Relaxed crystal structures

LaMg34B70 (P6/m), relaxed in r2SCAN:
{"group": "P6/m", "cell": {"a": 8.146, "c": 17.745}, "sites": [["La", "1a", 0, 0, 0], ["Mg", "6j", 0.1459, 0.4357, 0], ["Mg", "2e", 0, 0, 0.2033], ["Mg", "12l", 0.144, 0.4301, 0.2035], ["Mg", "2e", 0, 0, 0.4013], ["Mg", "12l", 0.1428, 0.4287, 0.4011], ["B", "12l", 0.1954, 0.244, 0.1073], ["B", "12l", 0.3814, 0.4768, 0.1027], ["B", "4h", "1/3", "2/3", 0.1014], ["B", "12l", 0.1903, 0.2379, 0.3023], ["B", "12l", 0.3812, 0.4763, 0.3021], ["B", "4h", "1/3", "2/3", 0.302], ["B", "6k", 0.1905, 0.2381, 0.5], ["B", "6k", 0.3809, 0.4761, 0.5], ["B", "2d", "1/3", "2/3", 0.5]]}

ThMg34B70 (P6/m), relaxed in r2SCAN:
{"group": "P6/m", "cell": {"a": 8.154, "c": 17.706}, "sites": [["Th", "1a", 0, 0, 0], ["Mg", "6j", 0.1462, 0.4371, 0], ["Mg", "2e", 0, 0, 0.2029], ["Mg", "12l", 0.1438, 0.4299, 0.203], ["Mg", "2e", 0, 0, 0.4011], ["Mg", "12l", 0.1427, 0.4286, 0.401], ["B", "12l", 0.196, 0.2448, 0.1051], ["B", "12l", 0.382, 0.4774, 0.1031], ["B", "4h", "1/3", "2/3", 0.102], ["B", "12l", 0.1903, 0.238, 0.3018], ["B", "12l", 0.3812, 0.4763, 0.3019], ["B", "4h", "1/3", "2/3", 0.3019], ["B", "6k", 0.1905, 0.2381, 0.5], ["B", "6k", 0.3809, 0.4761, 0.5], ["B", "2d", "1/3", "2/3", 0.5]]}

ThMg34B70 (P6/m), relaxed in PBEsol:
{"group": "P6/m", "cell": {"a": 8.138, "c": 17.628}, "sites": [["Th", "1a", 0, 0, 0], ["Mg", "6j", 0.1458, 0.4364, 0], ["Mg", "2e", 0, 0, 0.2028], ["Mg", "12l", 0.1438, 0.4299, 0.203], ["Mg", "2e", 0, 0, 0.401], ["Mg", "12l", 0.1427, 0.4286, 0.4009], ["B", "12l", 0.1955, 0.2443, 0.105], ["B", "12l", 0.3821, 0.4775, 0.1031], ["B", "4h", "1/3", "2/3", 0.1019], ["B", "12l", 0.1904, 0.2381, 0.3017], ["B", "12l", 0.3811, 0.4763, 0.3019], ["B", "4h", "1/3", "2/3", 0.3019], ["B", "6k", 0.1905, 0.2381, 0.5], ["B", "6k", 0.381, 0.4762, 0.5], ["B", "2d", "1/3", "2/3", 0.5]]}

CaMg34B70 (P6/m), relaxed in r2SCAN:
{"group": "P6/m", "cell": {"a": 8.128, "c": 17.67}, "sites": [["Ca", "1a", 0, 0, 0], ["Mg", "6j", 0.144, 0.4303, 0], ["Mg", "2e", 0, 0, 0.2012], ["Mg", "12l", 0.1434, 0.429, 0.2017], ["Mg", "2e", 0, 0, 0.4007], ["Mg", "12l", 0.1428, 0.4286, 0.4005], ["B", "12l", 0.1929, 0.241, 0.1037], ["B", "12l", 0.3813, 0.4765, 0.1016], ["B", "4h", "1/3", "2/3", 0.1009], ["B", "12l", 0.1904, 0.238, 0.3013], ["B", "12l", 0.381, 0.4762, 0.3011], ["B", "4h", "1/3", "2/3", 0.301], ["B", "6k", 0.1905, 0.2381, 0.5], ["B", "6k", 0.3809, 0.4761, 0.5], ["B", "2d", "1/3", "2/3", 0.5]]}

ThMg35B72 (P6/mmm), relaxed in r2SCAN:
{"group": "P6/mmm", "cell": {"a": 9.243, "c": 14.166}, "sites": [["Th", "1a", 0, 0, 0], ["Mg", "6j", 0.3405, 0, 0], ["Mg", "2c", "1/3", "2/3", 0], ["Mg", "2e", 0, 0, 0.2528], ["Mg", "12n", 0.335, 0, 0.2527], ["Mg", "4h", "1/3", "2/3", 0.2519], ["Mg", "1b", 0, 0, 0.5], ["Mg", "6k", 0.3331, 0, 0.5], ["Mg", "2d", "1/3", "2/3", 0.5], ["B", "12o", 0.1147, 0.2294, 0.1312], ["B", "12o", 0.223, 0.446, 0.1275], ["B", "12o", 0.4443, 0.8886, 0.1263], ["B", "12o", 0.111, 0.222, 0.3761], ["B", "12o", 0.2223, 0.4446, 0.3763], ["B", "12o", 0.4444, 0.8888, 0.3761]]}

ThMg27B56 (P6/m), relaxed in r2SCAN:
{"group": "P6/m", "cell": {"a": 8.163, "c": 14.191}, "sites": [["Th", "1a", 0, 0, 0], ["Mg", "6j", 0.1463, 0.4372, 0], ["Mg", "2e", 0, 0, 0.253], ["Mg", "12l", 0.1438, 0.4298, 0.2532], ["Mg", "1b", 0, 0, 0.5], ["Mg", "6k", 0.1425, 0.4287, 0.5], ["B", "12l", 0.1961, 0.245, 0.131], ["B", "12l", 0.382, 0.4774, 0.1286], ["B", "4h", "1/3", "2/3", 0.1272], ["B", "12l", 0.1903, 0.238, 0.3763], ["B", "12l", 0.3812, 0.4763, 0.3766], ["B", "4h", "1/3", "2/3", 0.3765]]}

ThMg35B72 (P6/mmm), relaxed in r2SCAN:
{"group": "P6/mmm", "cell": {"a": 10.672, "c": 10.63}, "sites": [["Th", "1a", 0, 0, 0], ["Mg", "6l", 0.1704, 0.3408, 0], ["Mg", "3f", 0.5, 0, 0], ["Mg", "2c", "1/3", "2/3", 0], ["Mg", "2e", 0, 0, 0.3364], ["Mg", "12o", 0.1677, 0.3354, 0.3359], ["Mg", "6i", 0.5, 0, 0.3342], ["Mg", "4h", "1/3", "2/3", 0.333], ["B", "12n", 0.1719, 0, 0.1748], ["B", "12n", 0.3349, 0, 0.17], ["B", "24r", 0.5004, 0.167, 0.1671], ["B", "6k", 0.1667, 0, 0.5], ["B", "6k", 0.3339, 0, 0.5], ["B", "12q", 0.5001, 0.1667, 0.5]]}

ThMg26B54 (P6/mmm), relaxed in r2SCAN:
{"group": "P6/mmm", "cell": {"a": 9.255, "c": 10.657}, "sites": [["Th", "1a", 0, 0, 0], ["Mg", "6j", 0.3405, 0, 0], ["Mg", "2c", "1/3", "2/3", 0], ["Mg", "2e", 0, 0, 0.336], ["Mg", "12n", 0.335, 0, 0.3359], ["Mg", "4h", "1/3", "2/3", 0.3348], ["B", "12o", 0.1147, 0.2294, 0.1741], ["B", "12o", 0.223, 0.446, 0.1696], ["B", "12o", 0.4443, 0.8886, 0.168], ["B", "6m", 0.111, 0.222, 0.5], ["B", "6m", 0.2223, 0.4446, 0.5], ["B", "6m", 0.4443, 0.8886, 0.5]]}

PrMg35B72 (P6/mmm), relaxed in r2SCAN:
{"group": "P6/mmm", "cell": {"a": 9.234, "c": 14.182}, "sites": [["Pr", "1a", 0, 0, 0], ["Mg", "6j", 0.3382, 0, 0], ["Mg", "2c", "1/3", "2/3", 0], ["Mg", "2e", 0, 0, 0.2525], ["Mg", "12n", 0.3348, 0, 0.2528], ["Mg", "4h", "1/3", "2/3", 0.2518], ["Mg", "1b", 0, 0, 0.5], ["Mg", "6k", 0.333, 0, 0.5], ["Mg", "2d", "1/3", "2/3", 0.5], ["B", "12o", 0.1141, 0.2282, 0.133], ["B", "12o", 0.2228, 0.4456, 0.1273], ["B", "12o", 0.4443, 0.8886, 0.1259], ["B", "12o", 0.111, 0.222, 0.3764], ["B", "12o", 0.2222, 0.4444, 0.3763], ["B", "12o", 0.4444, 0.8888, 0.3761]]}

NdMg35B72 (P6/mmm), relaxed in r2SCAN:
{"group": "P6/mmm", "cell": {"a": 9.232, "c": 14.168}, "sites": [["Nd", "1a", 0, 0, 0], ["Mg", "6j", 0.3377, 0, 0], ["Mg", "2c", "1/3", "2/3", 0], ["Mg", "2e", 0, 0, 0.2522], ["Mg", "12n", 0.3346, 0, 0.2525], ["Mg", "4h", "1/3", "2/3", 0.2517], ["Mg", "1b", 0, 0, 0.5], ["Mg", "6k", 0.333, 0, 0.5], ["Mg", "2d", "1/3", "2/3", 0.5], ["B", "12o", 0.114, 0.228, 0.1321], ["B", "12o", 0.2228, 0.4456, 0.1273], ["B", "12o", 0.4443, 0.8886, 0.1259], ["B", "12o", 0.111, 0.222, 0.3763], ["B", "12o", 0.2222, 0.4444, 0.3762], ["B", "12o", 0.4444, 0.8888, 0.376]]}

ThMg35B72 (P6/mmm), relaxed in LDA:
{"group": "P6/mmm", "cell": {"a": 9.143, "c": 13.936}, "sites": [["Th", "1a", 0, 0, 0], ["Mg", "6j", 0.3401, 0, 0], ["Mg", "2c", "1/3", "2/3", 0], ["Mg", "2e", 0, 0, 0.2532], ["Mg", "12n", 0.3352, 0, 0.2529], ["Mg", "4h", "1/3", "2/3", 0.252], ["Mg", "1b", 0, 0, 0.5], ["Mg", "6k", 0.333, 0, 0.5], ["Mg", "2d", "1/3", "2/3", 0.5], ["B", "12o", 0.1144, 0.2288, 0.1317], ["B", "12o", 0.223, 0.446, 0.1277], ["B", "12o", 0.4444, 0.8888, 0.1264], ["B", "12o", 0.111, 0.222, 0.3761], ["B", "12o", 0.2223, 0.4446, 0.3764], ["B", "12o", 0.4444, 0.8888, 0.3762]]}

ThMg35B72 (Amm2), relaxed in r2SCAN:
{"group": "Amm2", "cell": {"a": 14.253, "b": 9.525, "c": 15.654}, "sites": [["Th", "2a", 0, 0, 0.8656], ["Mg", "2a", 0, 0, 0.1414], ["Mg", "2a", 0, 0, 0.5004], ["Mg", "4d", 0, 0.2271, 0.0047], ["Mg", "4d", 0, 0.3384, 0.1729], ["Mg", "4d", 0, 0.3441, 0.8269], ["Mg", "4c", 0.2517, 0, 0.838], ["Mg", "4c", 0.2486, 0, 0.1596], ["Mg", "4c", 0.2567, 0, 0.501], ["Mg", "8f", 0.2659, 0.1807, 0], ["Mg", "8f", 0.2519, 0.3345, 0.1685], ["Mg", "8f", 0.2526, 0.3368, 0.8312], ["Mg", "2b", 0.5, 0, 0.833], ["Mg", "2b", 0.5, 0, 0.1668], ["Mg", "2b", 0.5, 0, 0.4999], ["Mg", "4e", 0.5, 0.167, -0.0002], ["Mg", "4e", 0.5, 0.3335, 0.1674], ["Mg", "4e", 0.5, 0.3335, 0.8322], ["B", "8f", 0.1229, 0.0844, 0.0005], ["B", "8f", 0.127, 0.1861, 0.1008], ["B", "8f", 0.1298, 0.1925, 0.8998], ["B", "8f", 0.1292, 0.3541, 0.0569], ["B", "8f", 0.1303, 0.3556, 0.9454], ["B", "8f", 0.1267, 0.1641, 0.2132], ["B", "8f", 0.1275, 0.1707, 0.785], ["B", "4c", 0.1264, 0, 0.2698], ["B", "4c", 0.1254, 0, 0.7301], ["B", "4c", 0.127, 0, 0.3804], ["B", "4c", 0.1276, 0, 0.6205], ["B", "4c", 0.3771, 0, 0.056], ["B", "4c", 0.3769, 0, 0.9437], ["B", "4c", 0.3754, 0, 0.2761], ["B", "4c", 0.3754, 0, 0.7234], ["B", "4c", 0.3771, 0, 0.3887], ["B", "4c", 0.3771, 0, 0.6113], ["B", "8f", 0.377, 0.1668, 0.1111], ["B", "8f", 0.377, 0.1669, 0.8886], ["B", "8f", 0.3784, 0.335, 0.0567], ["B", "8f", 0.3784, 0.3353, 0.9431], ["B", "8f", 0.3759, 0.1663, 0.2225], ["B", "8f", 0.3758, 0.1665, 0.7772]]}

ThMg35B72 (Cm), relaxed in r2SCAN:
{"group": "Cm", "cell": {"a": 15.86, "b": 9.342, "c": 14.263, "beta": 90.79}, "sites": [["Th", "2a", 0.8492, 0, 0.0111], ["Mg", "2a", 0.1641, 0, -0.0011], ["Mg", "2a", 0.502, 0, 0.9954], ["Mg", "4b", 0.0088, 0.1832, 0.9801], ["Mg", "4b", 0.1682, 0.3338, -0.0006], ["Mg", "4b", 0.833, 0.3411, -0.0019], ["Mg", "2a", 0.8326, 0, 0.2559], ["Mg", "2a", 0.1581, 0, 0.2511], ["Mg", "2a", 0.4988, 0, 0.258], ["Mg", "4b", -0.0029, 0.1781, 0.2675], ["Mg", "4b", 0.164, 0.3333, 0.2536], ["Mg", "4b", 0.8285, 0.3378, 0.2561], ["Mg", "2a", 0.8328, 0, 0.5015], ["Mg", "2a", 0.1665, 0, 0.5013], ["Mg", "2a", 0.4998, 0, 0.5025], ["Mg", "4b", -0.0003, 0.1668, 0.502], ["Mg", "4b", 0.1669, 0.3335, 0.5017], ["Mg", "4b", 0.8326, 0.3333, 0.5017], ["Mg", "2a", 0.8358, 0, 0.7478], ["Mg", "2a", 0.1697, 0, 0.7471], ["Mg", "2a", 0.5027, 0, 0.7463], ["Mg", "4b", 0.0031, 0.1676, 0.7455], ["Mg", "4b", 0.1698, 0.3336, 0.7476], ["Mg", "4b", 0.8355, 0.334, 0.7472], ["B", "4b", -0.009, 0.0881, 0.1226], ["B", "4b", 0.0962, 0.1819, 0.126], ["B", "4b", 0.8933, 0.1948, 0.1333], ["B", "4b", 0.0524, 0.3512, 0.1268], ["B", "4b", 0.9442, 0.3556, 0.1286], ["B", "4b", 0.2099, 0.1634, 0.1285], ["B", "4b", 0.7778, 0.1755, 0.1316], ["B", "2a", 0.2682, 0, 0.1265], ["B", "2a", 0.7232, 0, 0.13], ["B", "2a", 0.3764, 0, 0.1256], ["B", "2a", 0.616, 0, 0.1271], ["B", "2a", 0.054, 0, 0.3782], ["B", "2a", 0.9421, 0, 0.378], ["B", "2a", 0.2747, 0, 0.3772], ["B", "2a", 0.7211, 0, 0.3773], ["B", "2a", 0.3869, 0, 0.3786], ["B", "2a", 0.6096, 0, 0.3787], ["B", "4b", 0.1095, 0.1668, 0.3782], ["B", "4b", 0.8865, 0.1668, 0.3783], ["B", "4b", 0.0545, 0.335, 0.3797], ["B", "4b", 0.9419, 0.3352, 0.3798], ["B", "4b", 0.2203, 0.1664, 0.3776], ["B", "4b", 0.7756, 0.1666, 0.3776], ["B", "2a", 0.0572, 0, 0.6238], ["B", "2a", 0.9454, 0, 0.6239], ["B", "2a", 0.2789, 0, 0.6245], ["B", "2a", 0.7239, 0, 0.6249], ["B", "2a", 0.3903, 0, 0.6245], ["B", "2a", 0.6125, 0, 0.6245], ["B", "4b", 0.1123, 0.1668, 0.6243], ["B", "4b", 0.8903, 0.1666, 0.6242], ["B", "4b", 0.0573, 0.3333, 0.6243], ["B", "4b", 0.9454, 0.3334, 0.6242], ["B", "4b", 0.2238, 0.1667, 0.6245], ["B", "4b", 0.779, 0.1666, 0.6248], ["B", "2a", 0.0604, 0, 0.8687], ["B", "2a", 0.9509, 0, 0.8656], ["B", "2a", 0.2803, 0, 0.8727], ["B", "2a", 0.7257, 0, 0.8738], ["B", "2a", 0.3922, 0, 0.8719], ["B", "2a", 0.615, 0, 0.8711], ["B", "4b", 0.1158, 0.1674, 0.8706], ["B", "4b", 0.8936, 0.1711, 0.8685], ["B", "4b", 0.0605, 0.3365, 0.8695], ["B", "4b", 0.9475, 0.3363, 0.8693], ["B", "4b", 0.2259, 0.1661, 0.8723], ["B", "4b", 0.7809, 0.1693, 0.8727]]}
